Relaxed structures from a DFT study of one Kr atom in hydrogenated amorphous silicon nitride (SiN:H) with 20% H (modelled as Si44N62H26)

They can include metastable forms, forms that only their symmetry keeps from distorting, and reference structures, such as a clean host or a free molecule. Many lattices were held, and may come from another functional. Learned potentials proposed many of the starting structures, and made any amorphous part.

A cell of the film with one added Kr (26 H, 1 Kr, 62 N and 44 Si atoms), relaxed in r2SCAN+rVV10:
133
Lattice="11.0568 -0.1076 -0.2274 -0.1073 10.9765 0.3192 -0.229 0.3193 11.3428" pbc="T T T"
Si 3.038 9.091 0.373
H 2.946 6.742 0.503
N 1.819 1.228 0.568
N 5.546 1.518 0.779
N 3.577 7.486 0.816
N 4.36 10.065 0.808
N 8.621 0.908 1.04
Si 4.719 2.999 0.988
N 6.071 4.116 1.025
N 8.859 4.021 1.052
H 1.267 4.465 1.218
Si 0.725 10.86 1.225
N 0.75 3.61 1.432
N 1.797 9.527 1.5
Si 6.967 0.971 1.596
Si 1.908 2.376 1.819
H 10.121 8.851 1.83
Si 10.327 3.943 1.933
N 3.398 3.21 2.05
Si 7.438 3.735 2.069
N 10.724 8.08 2.101
N 10.97 0.175 2.15
H 6.565 6.47 2.297
H 5.069 5.246 2.372
N 6.566 10.355 2.36
Si 9.544 1.075 2.524
Si 3.849 7.179 2.538
Si 4.908 10.009 2.48
H 7.31 9.701 2.57
N 10.639 5.401 2.745
N 7.059 2.154 2.847
Si 1.272 8.605 2.825
N 4.276 5.573 2.935
N 9.914 2.713 3.089
N 2.272 7.266 3.134
Si 10.118 6.967 3.185
N 4.872 8.426 3.227
N 4.455 0.241 3.251
N 1.953 1.52 3.334
Si 3.438 4.191 3.498
N 7.822 4.612 3.503
Si 7.212 6.198 3.594
N 8.53 7.321 3.667
Si 0.931 0.22 3.785
N 8.77 0.394 3.946
Si 3.483 1.397 4.071
H 2.25 7.043 4.124
Si 9.093 3.635 4.328
N 1.93 4.527 4.349
N 1.262 9.529 4.296
H 5.026 11.031 4.334
Si 7.388 1.441 4.433
N 4.222 2.996 4.535
Si 0.434 5.374 4.471
Si 5.619 8.258 4.837
N 6.104 6.61 4.924
N 0.224 7.053 4.859
H 1.848 3.731 4.988
N 10.253 4.53 5.226
Si 8.516 7.99 5.266
N 0.309 0.463 5.414
N 8.175 2.64 5.36
N 7.119 9.019 5.381
N 6.153 0.631 5.549
N 9.892 8.984 5.496
N 3.131 0.65 5.589
Si 0.496 8.596 5.621
Si 9.637 10.693 5.55
H 3.591 8.936 5.788
Si 4.702 3.714 6.072
H 3.795 4.864 6.132
N 4.575 8.84 6.05
N 8.37 6.542 6.25
Si 4.572 0.891 6.537
N 6.279 4.362 6.458
Si 6.704 6.069 6.493
Si 9.624 5.42 6.572
Si 7.024 10.282 6.554
Si 1.598 10.958 6.717
Si 7.585 3.299 6.822
N 8.622 10.864 6.917
N 1.438 9.149 7.08
N 4.449 2.462 7.264
Kr 1.158 3.482 7.486
N 8.773 4.295 7.545
H 0.772 5.964 7.495
N -0.179 6.269 7.667
N 7.372 1.946 7.833
Si 4.75 9.179 7.752
Si 8.805 0.943 7.924
H 10.066 1.711 7.897
H 3.892 5.512 7.86
N 1.634 0.67 7.957
N 6.197 6.791 8.029
N 6.429 9.704 8.052
N 4.052 10.708 8.074
H 9.364 3.779 8.192
H 0.723 0.806 8.386
N 3.701 8.02 8.525
H 9.169 8.354 8.587
Si 4.559 6.541 8.655
Si 2.014 8.549 8.743
Si 4.149 2.86 8.941
N 9.028 7.443 9.031
H 3.131 3.889 9.092
Si 10.493 6.544 9.065
Si 2.847 11.158 9.218
Si 6.832 2.243 9.428
Si 7.373 7.121 9.389
N 5.636 3.459 9.6
N 0.901 7.528 9.648
Si 6.98 10.194 9.67
N 3.629 1.429 9.847
N 8.549 11.108 9.778
N 6.242 0.609 9.996
N 10.158 5.194 10.128
N 2.359 9.743 10.06
N 8.235 2.864 10.199
N 7.39 5.615 10.278
N 4.664 6.006 10.276
N 6.841 8.577 10.311
H -0.087 4.729 10.593
Si 5.878 4.877 10.647
H 0.888 7.89 10.604
Si 8.653 4.516 10.686
Si 8.969 1.388 10.761
H 10.4 1.708 10.756
Si 4.811 0.745 10.933
H 2.063 1.704 11.019
H 4.44 6.72 10.983
H 3.764 3.613 11.093
H 6.918 8.443 11.321
H 10.624 10.596 11.301

A cell of the film with one added Kr (26 H, 1 Kr, 62 N and 44 Si atoms), relaxed in r2SCAN+rVV10:
133
Lattice="11.0568 -0.1076 -0.2274 -0.1073 10.9765 0.3192 -0.229 0.3193 11.3428" pbc="T T T"
H 10.697 10.378 0.101
Si 3.019 9.117 0.36
H 3.003 6.743 0.479
N 1.769 1.265 0.576
N 5.527 1.549 0.785
N 3.574 7.521 0.821
N 4.323 10.098 0.826
Si 4.707 3.033 0.997
N 6.066 4.136 1.042
N 8.609 0.941 1.058
N 8.859 4.034 1.083
H 1.276 4.527 1.321
Si 0.681 10.902 1.266
N 0.757 3.658 1.462
N 1.748 9.551 1.462
Si 6.949 1 1.603
Si 1.897 2.407 1.829
H 10.108 8.84 1.831
Si 10.323 3.96 1.965
N 3.39 3.235 2.064
Si 7.434 3.754 2.094
N 10.723 8.081 2.106
N 10.956 0.2 2.195
H 6.584 6.482 2.305
N 6.562 10.375 2.347
H 5.072 5.277 2.398
Si 9.528 1.092 2.546
Si 3.847 7.208 2.542
H 7.312 9.718 2.518
Si 4.906 10.027 2.479
N 10.64 5.407 2.793
Si 1.264 8.634 2.81
N 7.048 2.173 2.863
N 4.27 5.603 2.947
N 9.912 2.723 3.109
N 2.266 7.3 3.132
N 4.467 0.27 3.237
Si 10.134 6.979 3.21
N 4.879 8.446 3.23
N 1.954 1.543 3.336
Si 3.437 4.217 3.513
N 7.839 4.633 3.526
Si 7.235 6.221 3.602
N 8.546 7.354 3.669
Si 0.933 0.249 3.807
H 5.126 0.071 4.014
N 8.765 0.41 3.968
Si 3.496 1.427 4.051
H 2.239 7.087 4.125
N 1.26 9.553 4.288
Si 7.381 1.458 4.447
Si 9.104 3.638 4.352
N 1.941 4.545 4.391
N 4.235 3.022 4.529
Si 0.441 5.381 4.516
Si 5.643 8.283 4.837
N 6.136 6.639 4.929
N 0.225 7.067 4.895
H 1.867 3.755 5.041
N 10.295 4.482 5.269
Si 8.544 8.008 5.274
N 0.32 0.485 5.435
N 8.162 2.659 5.375
N 7.144 9.035 5.399
N 6.148 0.648 5.544
N 9.912 9.011 5.546
N 3.156 0.661 5.552
Si 0.525 8.628 5.632
Si 9.64 10.725 5.579
H 3.61 8.965 5.776
N 4.596 8.873 6.037
Si 4.693 3.741 6.072
H 3.77 4.878 6.142
N 8.425 6.538 6.239
N 6.265 4.399 6.445
Si 4.573 0.918 6.522
Si 6.743 6.088 6.49
Si 9.653 5.378 6.601
Si 7.026 10.312 6.558
Si 1.636 11.007 6.713
Si 7.549 3.331 6.822
N 8.604 10.929 6.928
N 1.512 9.168 7.069
N 4.441 2.484 7.252
H 0.843 5.67 7.524
N 8.739 4.303 7.562
N -0.075 6.064 7.706
Si 4.762 9.216 7.736
N 7.304 1.993 7.833
N 1.719 0.843 7.899
Si 8.746 1.026 7.926
H 10.014 1.798 7.912
H 3.971 5.507 7.869
N 6.26 6.8 8.032
N 6.426 9.737 8.054
N 4.04 10.733 8.055
H 0.862 1.261 8.238
H 9.307 3.782 8.225
H 9.184 7.954 8.2
N 3.766 8.025 8.506
Si 4.621 6.552 8.654
Si 2.085 8.503 8.729
Si 4.071 2.885 8.916
N 9.095 7.244 8.927
H 2.953 3.843 8.959
Si 10.6 6.399 9.084
Kr 10.592 9.783 9.092
Si 2.846 11.194 9.204
Si 6.759 2.26 9.434
Si 7.437 7.094 9.378
N 8.53 0.277 9.482
N 5.559 3.496 9.594
N 1.069 7.34 9.626
Si 6.953 10.231 9.675
N 3.582 1.463 9.864
N 6.156 0.618 9.987
N 2.407 9.738 10.024
N 8.138 2.909 10.233
N 10.188 5.125 10.193
N 7.39 5.631 10.317
N 4.679 6.046 10.284
N 6.969 8.589 10.288
H 1.12 7.638 10.604
H 10.347 1.798 10.716
Si 8.636 4.523 10.72
Si 5.869 4.895 10.661
Si 8.918 1.458 10.774
H -0.095 4.663 10.769
Si 4.761 0.778 10.949
H 2.023 1.721 11.028
H 4.498 6.789 10.972
H 3.739 3.659 11.11
H 7.096 8.457 11.293

A cell of the film with one added Kr (26 H, 1 Kr, 62 N and 44 Si atoms), relaxed in r2SCAN+rVV10:
133
Lattice="11.0568 -0.1076 -0.2274 -0.1073 10.9765 0.3192 -0.229 0.3193 11.3428" pbc="T T T"
Si 3.028 9.084 0.355
H 2.918 6.74 0.495
N 1.811 1.201 0.568
N 5.533 1.505 0.779
N 3.565 7.474 0.801
N 4.35 10.054 0.795
N 8.603 0.896 1.047
Si 4.707 2.988 0.983
N 6.063 4.098 1.032
N 8.845 4.001 1.084
Si 0.709 10.833 1.214
H 1.272 4.465 1.324
N 0.743 3.598 1.443
N 1.783 9.5 1.486
Si 6.95 0.953 1.599
Si 1.897 2.351 1.813
H 10.11 8.782 1.826
N 3.381 3.195 2.042
Si 10.316 3.908 1.961
N 10.958 0.141 2.142
Si 7.427 3.709 2.095
N 10.726 8.025 2.104
H 6.578 6.423 2.309
N 6.559 10.329 2.347
H 5.067 5.223 2.378
Si 9.533 1.04 2.527
Si 3.843 7.156 2.525
H 7.309 9.678 2.542
Si 4.904 9.979 2.466
N 10.636 5.347 2.801
Si 1.268 8.574 2.811
N 7.045 2.126 2.86
N 4.269 5.551 2.933
N 9.912 2.671 3.105
N 2.264 7.233 3.12
N 4.456 0.215 3.233
Si 10.131 6.924 3.208
N 4.87 8.396 3.221
N 1.95 1.488 3.322
Si 3.434 4.167 3.499
N 7.834 4.575 3.536
Si 7.225 6.161 3.608
N 8.54 7.286 3.674
Si 0.926 0.188 3.771
N 8.762 0.355 3.946
Si 3.485 1.37 4.05
H 2.239 7.006 4.11
N 1.259 9.496 4.285
H 5.023 11.001 4.318
Si 7.388 1.406 4.439
Si 9.112 3.591 4.359
N 1.942 4.492 4.389
N 4.233 2.967 4.513
Si 0.441 5.328 4.523
Si 5.621 8.225 4.837
N 6.112 6.578 4.929
N 0.229 7.013 4.89
H 1.88 3.708 5.047
N 10.296 4.445 5.294
Si 8.526 7.949 5.274
N 0.305 0.436 5.397
N 8.177 2.597 5.376
N 7.125 8.974 5.39
N 6.158 0.589 5.54
N 9.897 8.951 5.502
Si 9.635 10.66 5.55
N 3.143 0.618 5.563
Si 0.503 8.574 5.623
H 3.597 8.921 5.785
Si 4.713 3.681 6.052
H 3.794 4.819 6.132
N 4.578 8.81 6.053
N 8.391 6.491 6.253
Si 4.584 0.855 6.512
N 6.281 4.335 6.454
Si 6.713 6.038 6.497
Si 9.637 5.358 6.617
Si 7.024 10.242 6.555
Si 1.604 10.958 6.695
Si 7.575 3.265 6.831
N 8.619 10.82 6.919
N 1.437 9.152 7.079
N 4.479 2.422 7.231
N 8.747 4.26 7.579
H 0.776 5.776 7.617
N -0.157 6.16 7.738
H 10.059 1.665 7.823
N 7.369 1.913 7.841
H 3.873 5.536 7.812
Si 4.745 9.162 7.757
N 1.654 0.733 7.905
Si 8.802 0.91 7.916
N 6.189 6.772 8.025
N 6.426 9.683 8.059
N 4.051 10.695 8.063
H 9.316 3.727 8.23
H 0.735 0.839 8.324
H 9.101 8.303 8.409
N 3.692 8.016 8.54
Si 4.545 6.53 8.642
Si 2.003 8.558 8.74
Si 4.182 2.844 8.895
H 3.207 3.914 8.938
N 8.995 7.448 8.96
Kr 0.784 3.374 9.125
Si 10.468 6.575 9.092
Si 2.843 11.175 9.191
Si 6.851 2.231 9.438
Si 7.356 7.116 9.384
N 5.651 3.443 9.595
N 0.865 7.578 9.658
Si 6.98 10.182 9.678
N 3.635 1.436 9.826
N 8.551 11.102 9.786
N 6.246 0.599 10.007
N 2.342 9.767 10.042
N 8.258 2.872 10.202
N 10.104 5.342 10.27
N 7.365 5.622 10.296
N 4.636 5.976 10.258
N 6.83 8.566 10.318
Si 5.862 4.864 10.647
H 0.816 7.998 10.589
Si 8.634 4.543 10.725
Si 8.965 1.382 10.775
H 10.395 1.671 10.824
Si 4.804 0.74 10.924
H -0.131 4.979 10.868
H 2.051 1.68 11.019
H 4.399 6.689 10.964
H 3.761 3.607 11.081
H 6.885 8.423 11.327
H 10.619 10.563 11.282

A cell of the film with one added Kr (26 H, 1 Kr, 62 N and 44 Si atoms), relaxed in r2SCAN+rVV10:
133
Lattice="10.9457 0.0126 0.1342 0.0137 10.8447 -0.291 0.1327 -0.2902 11.6509" pbc="T T T"
Si 2.021 7.409 -0.026
N 9.886 9.207 0.034
Si 4.731 0.755 0.088
N 4.457 4.024 0.24
N 3.513 6.446 0.197
N 9.408 6.446 0.324
N 6.487 6.6 0.344
N 0.892 3.179 0.506
Si 6.089 3.344 0.54
H 1.89 2.973 0.664
Si 7.895 5.667 0.753
H 7.978 0.009 0.992
Si 0.063 1.728 1.032
Si 10.137 7.858 1.11
N 5.007 8.72 1.189
N 1.16 0.37 1.284
N 0.944 7.501 1.318
Si 3.845 5.256 1.392
N 4.621 0.588 1.799
Si 5.868 7.367 1.774
H 3.145 2.598 1.933
H 1.816 4.289 2.101
N 5.776 3.217 2.325
Si 4.394 9.917 2.294
H 9.039 2.007 2.412
N 7.684 5.251 2.427
H 9.392 7.981 2.354
H 7.488 8.829 2.375
N 2.621 4.808 2.46
N 5.056 5.953 2.475
N 10.043 2.019 2.609
Si 4.363 2.14 2.576
N 2.762 9.487 2.613
Si 1.466 10.626 2.565
H 8.44 4.646 2.737
Si 1.584 8.151 2.816
N 6.951 8.127 2.895
Si 6.172 4.758 3.116
N 0.386 9.368 3.083
Kr 10.411 5.194 3.771
N 5.179 10.111 3.842
N 1.229 1.144 3.861
N 1.987 6.958 4.043
Si 2.576 5.258 4.107
Si 10.454 1.434 4.193
N 3.936 1.842 4.23
H 9.31 7.531 4.25
Si 6.236 8.834 4.3
N 9.293 0.124 4.467
Si 10.342 9.593 4.541
H 4.692 7.118 4.601
H 3.849 5.441 4.809
Si 2.302 2.085 4.9
N 1.942 3.808 4.943
N 6.247 4.674 4.87
H 2.169 7.471 4.913
Si 5.125 0.813 4.964
N 6.69 1.541 4.981
N 9.622 8.137 5.006
N 5.528 7.467 5.08
N 7.298 9.536 5.429
Si 7.897 0.325 5.512
H 8.815 4.289 5.512
H 1.187 3.954 5.614
Si 6.737 3.18 5.685
N 10.643 1.995 5.846
N 0.271 10.009 5.819
N 8.389 3.448 5.878
Si 6.319 6.18 5.899
H 3.061 9.6 5.949
Si 8.384 8.344 6.166
N 2.093 1.257 6.488
N 7.87 6.739 6.531
H 0.234 9.289 6.535
N 4.698 0.78 6.601
Si 0.459 0.747 6.71
Si 9.329 2.41 6.828
H 5.364 8.899 6.835
Si 3.212 0.039 6.953
H 9.906 5.232 7.004
N 8.402 0.913 7.062
H 2.897 6.436 7.233
N 6.029 3.183 7.306
N 5.548 5.924 7.404
N 8.894 9.057 7.619
Si 8.847 5.902 7.796
N 5.19 8.731 7.822
Si 5.214 1.806 7.917
H 9.86 3.055 8.018
H 0.987 5.309 8.033
N 3.074 6.671 8.213
Si 8.97 -0.145 8.348
Si 6.207 4.633 8.304
Si 4.741 7.169 8.344
N 10.567 0.525 8.402
H 8.545 8.549 8.434
H 7.717 2.401 8.485
N 3.318 -0.148 8.659
N 6.049 0.591 8.8
N 7.878 4.853 8.771
H 10.274 7.532 8.787
Si 4.988 10.125 8.783
N 4.062 2.417 9.102
Si 1.931 5.732 9.089
N 9.677 6.754 9.061
H 1.494 9.576 9.207
N 7.982 2.318 9.46
Si 2.913 1.253 9.595
N 1.329 1.935 9.613
N 5.297 4.736 9.733
N 8.335 10.56 9.74
Si 0.202 0.688 9.845
Si 8.552 3.777 10.044
N 2.367 4.331 10.036
N 5.066 7.369 10.015
N 1.042 10.087 9.963
Si 7.127 0.979 10.064
Si 3.997 3.747 10.18
N 10.316 4.186 10.221
N 1.06 6.581 10.352
Si 0.945 3.383 10.469
Si 10.367 5.95 10.45
N 5.247 9.928 10.492
Si 5.271 5.985 10.926
H 10.821 8.971 11.032
N 3.247 0.749 11.206
Si 4.587 8.536 11.181
N 2.864 8.693 11.301
Si 2.143 10.265 11.284
Si 9.139 10.361 11.292
N 10.195 0.932 11.445
N 6.208 1.51 11.442
N 7.723 3.875 11.597

A cell of the film with one added Kr (26 H, 1 Kr, 62 N and 44 Si atoms), relaxed in r2SCAN+rVV10:
133
Lattice="10.9457 0.0126 0.1342 0.0137 10.8447 -0.291 0.1327 -0.2902 11.6509" pbc="T T T"
N 7.643 4.167 0.039
Si 2.06 7.425 0.002
N 9.89 9.206 0.019
Si 4.751 0.777 0.122
N 3.568 6.479 0.244
N 4.511 4.035 0.321
N 9.454 6.447 0.394
N 0.938 3.095 0.532
N 6.524 6.573 0.455
H 1.912 2.744 0.574
Si 6.138 3.353 0.605
Si 7.955 5.667 0.859
H 7.977 -0.008 0.989
Si 0.043 1.704 1.056
Si 10.159 7.894 1.129
N 5.039 8.732 1.248
N 1.153 0.36 1.301
N 0.959 7.574 1.321
Si 3.817 5.261 1.444
H 1.768 4.194 1.642
N 4.663 0.613 1.833
Si 5.865 7.354 1.853
H 3.212 2.654 1.99
N 2.412 4.762 2.227
Si 4.43 9.948 2.334
H 9.034 2.108 2.429
N 5.851 3.222 2.388
H 9.408 8.053 2.367
H 7.468 8.824 2.442
N 10.039 2.079 2.618
Si 4.421 2.163 2.618
N 7.747 5.311 2.552
N 5.033 5.928 2.557
N 2.791 9.55 2.639
Si 1.49 10.681 2.596
Si 1.625 8.215 2.8
H 8.579 4.986 3.042
N 6.936 8.128 2.977
N 0.419 9.419 3.112
Si 6.205 4.767 3.184
H 0.205 5.178 3.566
Si 1.691 5.183 3.694
N 2.13 6.915 3.834
N 1.237 1.225 3.86
N 5.191 10.137 3.893
Si 10.451 1.504 4.203
H 9.303 7.575 4.209
N 3.959 1.855 4.256
Si 6.231 8.855 4.372
N 9.282 0.189 4.462
H 4.834 7.029 4.506
Si 10.328 9.657 4.528
H 2.621 7.246 4.661
Si 2.33 2.158 4.888
N 2.038 3.921 4.913
N 6.222 4.704 4.936
Si 5.137 0.84 5.009
N 6.693 1.579 5.025
N 9.586 8.204 4.958
N 5.516 7.467 5.139
Si 7.903 0.364 5.536
H 8.83 4.331 5.496
N 7.297 9.575 5.483
Si 6.739 3.214 5.736
H 1.444 4.08 5.736
N 10.642 2.085 5.847
N 0.227 10.122 5.808
N 8.39 3.515 5.902
Si 6.35 6.203 5.966
H 3.028 9.683 5.96
Si 8.404 8.373 6.178
N 2.098 1.351 6.494
N 4.701 0.821 6.642
N 7.914 6.765 6.576
Kr 0.932 7.237 6.601
H 0.155 9.45 6.561
Si 0.458 0.841 6.71
Si 9.33 2.47 6.841
H 5.162 8.86 6.871
Si 3.199 0.114 6.975
N 8.419 0.961 7.081
H 9.906 5.211 7.09
N 6.062 3.199 7.366
H 3.154 6.084 7.421
N 5.625 5.938 7.483
N 8.955 9.084 7.622
Si 8.866 5.917 7.869
N 5.142 8.72 7.878
Si 5.234 1.827 7.963
H 9.857 3.084 8.05
H 1.085 5.106 8.192
Si 8.993 -0.111 8.353
N 10.587 0.566 8.414
Si 6.252 4.633 8.38
N 3.212 6.479 8.365
H 8.583 8.586 8.434
H 7.763 2.422 8.54
Si 4.808 7.147 8.451
N 3.318 -0.11 8.679
N 6.058 0.598 8.832
N 7.914 4.859 8.848
Si 4.982 10.138 8.815
H 10.261 7.565 8.901
N 9.691 6.759 9.142
N 4.088 2.441 9.153
Si 2 5.642 9.217
H 1.528 9.6 9.217
N 8 2.334 9.522
Si 2.93 1.279 9.632
N 1.344 1.943 9.631
N 8.344 10.563 9.737
N 5.347 4.732 9.814
Si 0.218 0.694 9.861
N 1.063 10.091 9.979
Si 7.139 0.986 10.095
Si 8.583 3.782 10.123
N 5.193 7.385 10.099
N 2.414 4.288 10.21
Si 4.053 3.737 10.276
N 10.348 4.181 10.296
N 1.102 6.565 10.394
Si 0.967 3.36 10.531
Si 10.403 5.944 10.514
N 5.258 9.951 10.526
Si 5.329 5.985 11.007
H 10.837 8.984 11.033
N 3.259 0.768 11.246
Si 4.638 8.546 11.234
N 2.907 8.702 11.313
Si 2.16 10.266 11.307
Si 9.139 10.354 11.288
N 10.194 0.921 11.456
N 6.23 1.529 11.477

A cell of the film with one added Kr (26 H, 1 Kr, 62 N and 44 Si atoms), relaxed in r2SCAN+rVV10:
133
Lattice="10.9457 0.0126 0.1342 0.0137 10.8447 -0.291 0.1327 -0.2902 11.6509" pbc="T T T"
Si 2.043 7.424 -0.06
Si 4.819 0.773 0.09
N 4.525 4.101 0.238
N 3.53 6.487 0.219
N 9.41 6.583 0.209
N 6.484 6.568 0.348
H 2.003 2.803 0.529
N 1.02 3.124 0.473
Si 6.14 3.389 0.534
Si 7.938 5.713 0.733
N 9.381 9.469 0.863
H 7.919 0.6 1.011
Si 0.136 1.738 1.052
Si 10.104 7.868 1.239
N 5.032 8.71 1.175
N 1.204 0.358 1.304
N 0.943 7.578 1.259
Si 3.807 5.273 1.406
H 1.762 4.252 1.62
N 4.708 0.587 1.801
Si 5.862 7.334 1.769
H 9.237 9.888 1.794
H 3.257 2.657 1.945
N 2.414 4.788 2.228
N 5.872 3.221 2.31
H 7.49 8.779 2.315
Si 4.447 9.908 2.28
H 9.145 2.223 2.435
N 7.753 5.324 2.43
N 5.042 5.92 2.493
Si 4.459 2.145 2.574
N 10.138 2.073 2.633
H 9.558 7.542 2.556
N 2.807 9.479 2.6
Si 1.519 10.619 2.589
Si 1.621 8.148 2.777
N 6.962 8.096 2.871
H 8.599 5.132 2.963
Si 6.228 4.763 3.102
N 0.435 9.358 3.117
H 0.18 4.991 3.538
Si 1.661 5.11 3.707
N 5.216 10.085 3.829
N 1.294 1.146 3.87
N 1.967 6.863 3.921
Si 10.519 1.441 4.209
N 4.004 1.825 4.212
Si 6.269 8.803 4.275
H 9.566 7.413 4.404
N 9.37 0.107 4.468
H 4.707 7.101 4.56
Si 10.422 9.585 4.599
Si 5.183 0.785 4.937
N 6.743 1.513 4.938
Si 2.382 2.095 4.887
N 2.06 3.853 4.912
N 6.259 4.655 4.851
H 2.035 7.243 4.868
N 5.534 7.444 5.06
N 9.737 8.124 5.111
H 8.878 4.191 5.355
N 7.357 9.507 5.373
Si 7.945 0.305 5.491
Si 6.761 3.152 5.654
H 1.484 4.001 5.749
N 8.42 3.418 5.819
N 10.693 2 5.86
Si 6.332 6.158 5.87
H 3.105 9.607 5.899
N 0.343 10.028 5.869
Si 8.404 8.322 6.169
N 2.157 1.274 6.488
N 7.901 6.696 6.462
N 4.766 0.764 6.567
H 0.284 9.319 6.594
Si 0.511 0.776 6.742
Si 9.35 2.4 6.807
H 9.902 5.12 6.753
H 5.438 8.882 6.836
Si 3.283 0.031 6.924
N 8.435 0.903 7.043
H 2.967 6.421 7.21
N 6.068 3.154 7.284
N 5.584 5.903 7.385
Si 8.894 5.752 7.641
N 8.774 9.081 7.642
N 5.309 8.705 7.829
Si 5.231 1.78 7.909
H 9.864 3.064 7.997
H 1.144 5.185 8.006
N 3.131 6.673 8.189
Si 6.239 4.607 8.277
Si 4.806 7.157 8.338
Si 8.938 -0.127 8.386
N 10.562 0.518 8.432
H 10.651 6.988 8.374
H 8.448 8.529 8.432
H 7.723 2.452 8.488
N 3.458 -0.17 8.609
N 7.919 4.822 8.723
N 6.128 0.59 8.777
N 9.896 6.472 8.818
Si 5.082 10.115 8.769
N 4.07 2.346 9.095
Si 2.051 5.671 9.074
H 1.679 9.746 9.211
N 8.045 2.32 9.442
N 1.349 2.057 9.521
Si 2.869 1.144 9.612
N 5.341 4.695 9.708
Si 0.239 0.82 9.833
N 1.486 10.515 9.838
Si 8.601 3.781 10.04
N 5.096 7.332 10.017
Kr 10.494 8.761 9.991
N 8.307 -0.241 10.128
Si 7.145 1.024 10.065
N 2.475 4.328 10.075
Si 4.067 3.674 10.166
N 10.358 4.154 10.292
N 1.141 6.482 10.327
Si 10.441 5.902 10.396
Si 1.022 3.418 10.466
N 5.293 9.93 10.491
Si 5.263 5.927 10.935
Si 4.624 8.524 11.163
N 3.358 0.842 11.265
N 2.886 8.718 11.26
Si 2.285 10.345 11.337
N 6.231 1.574 11.415
Si 9.052 10.557 11.446
N 10.272 0.944 11.462
N 7.779 3.907 11.589

A cell of the film (26 H, 62 N and 44 Si atoms), relaxed in r2SCAN+rVV10:
132
Lattice="10.9457 0.0126 0.1342 0.0137 10.8447 -0.291 0.1327 -0.2902 11.6509" pbc="T T T"
Si 2.038 7.408 -0.041
N 9.887 9.206 0.03
Si 4.734 0.754 0.099
N 4.473 4.021 0.248
N 3.538 6.45 0.19
N 9.428 6.439 0.31
N 6.516 6.589 0.36
N 0.914 3.176 0.496
Si 6.104 3.34 0.548
H 1.911 2.98 0.663
Si 7.933 5.66 0.776
H 7.992 0.018 0.997
Si 0.085 1.731 1.036
Si 10.141 7.853 1.096
N 5.02 8.716 1.197
N 1.173 0.36 1.288
N 0.943 7.5 1.284
Si 3.861 5.263 1.392
N 4.603 0.585 1.813
Si 5.89 7.363 1.783
H 3.166 2.637 1.95
H 1.762 4.399 1.992
N 5.807 3.22 2.334
H 9.395 7.949 2.343
Si 4.382 9.9 2.304
H 9.082 2.156 2.416
N 2.584 4.852 2.408
H 7.493 8.843 2.397
N 7.752 5.291 2.472
N 5.085 5.939 2.477
Si 4.375 2.15 2.586
N 10.079 2.057 2.619
N 2.751 9.432 2.624
Si 1.465 10.589 2.563
Si 1.529 8.11 2.809
H 8.593 4.939 2.929
N 6.954 8.138 2.911
Si 6.218 4.76 3.126
N 0.36 9.348 3.067
N 1.226 1.094 3.868
N 5.166 10.113 3.853
N 1.7 6.858 4.032
Si 2.444 5.236 4.063
Si 10.458 1.425 4.188
N 3.931 1.859 4.239
H 9.377 7.462 4.281
Si 6.228 8.837 4.311
N 9.289 0.119 4.459
Si 10.333 9.585 4.535
H 4.672 7.125 4.64
H 3.726 5.454 4.751
Si 2.278 2.07 4.883
N 1.816 3.782 4.855
N 6.255 4.679 4.879
Si 5.121 0.821 4.969
N 6.689 1.543 4.981
H 1.594 7.295 4.954
N 9.631 8.121 5.014
N 5.524 7.467 5.091
N 7.301 9.536 5.431
Si 7.897 0.324 5.51
H 1.024 3.9 5.488
H 8.837 4.3 5.506
Si 6.753 3.182 5.683
N 10.649 1.979 5.843
N 8.414 3.442 5.836
N 0.27 9.999 5.812
Si 6.32 6.18 5.906
H 3.069 9.603 5.954
Si 8.385 8.34 6.165
N 2.095 1.257 6.485
N 7.873 6.737 6.534
H 0.214 9.286 6.534
N 4.705 0.787 6.607
Si 0.464 0.737 6.708
Si 9.336 2.408 6.815
H 5.359 8.903 6.84
Si 3.22 0.043 6.955
H 9.91 5.233 6.992
N 8.405 0.917 7.059
H 2.918 6.465 7.233
N 6.055 3.183 7.308
N 5.559 5.92 7.414
N 8.894 9.06 7.617
Si 8.857 5.903 7.795
N 5.205 8.733 7.829
Si 5.231 1.809 7.92
H 9.854 3.06 8.008
H 1.015 5.302 8.019
N 3.093 6.679 8.219
Si 8.973 -0.143 8.349
Si 6.226 4.631 8.31
N 10.573 0.521 8.4
Si 4.761 7.172 8.353
H 8.553 8.55 8.434
H 7.737 2.399 8.495
N 3.329 -0.146 8.662
N 6.061 0.591 8.805
N 7.896 4.853 8.775
H 10.294 7.53 8.776
Si 4.998 10.127 8.79
N 4.08 2.42 9.104
Si 1.953 5.727 9.08
N 9.697 6.753 9.051
H 1.505 9.574 9.205
N 7.985 2.322 9.475
Si 2.927 1.256 9.595
N 1.342 1.933 9.603
N 5.321 4.732 9.743
N 8.346 10.564 9.743
Si 0.214 0.686 9.843
N 2.385 4.329 10.034
N 5.103 7.37 10.021
N 1.051 10.083 9.962
Si 7.134 0.979 10.074
Si 8.566 3.778 10.056
Si 4.016 3.747 10.187
N 10.333 4.181 10.215
N 1.079 6.578 10.336
Si 10.388 5.945 10.439
Si 0.963 3.379 10.462
N 5.257 9.931 10.5
Si 5.301 5.985 10.932
H 10.824 8.972 11.029
N 3.254 0.751 11.207
Si 4.606 8.533 11.187
N 2.881 8.692 11.294
Si 2.154 10.262 11.281
Si 9.15 10.367 11.296
N 10.213 0.933 11.449
N 6.216 1.505 11.456
N 7.742 3.871 11.618
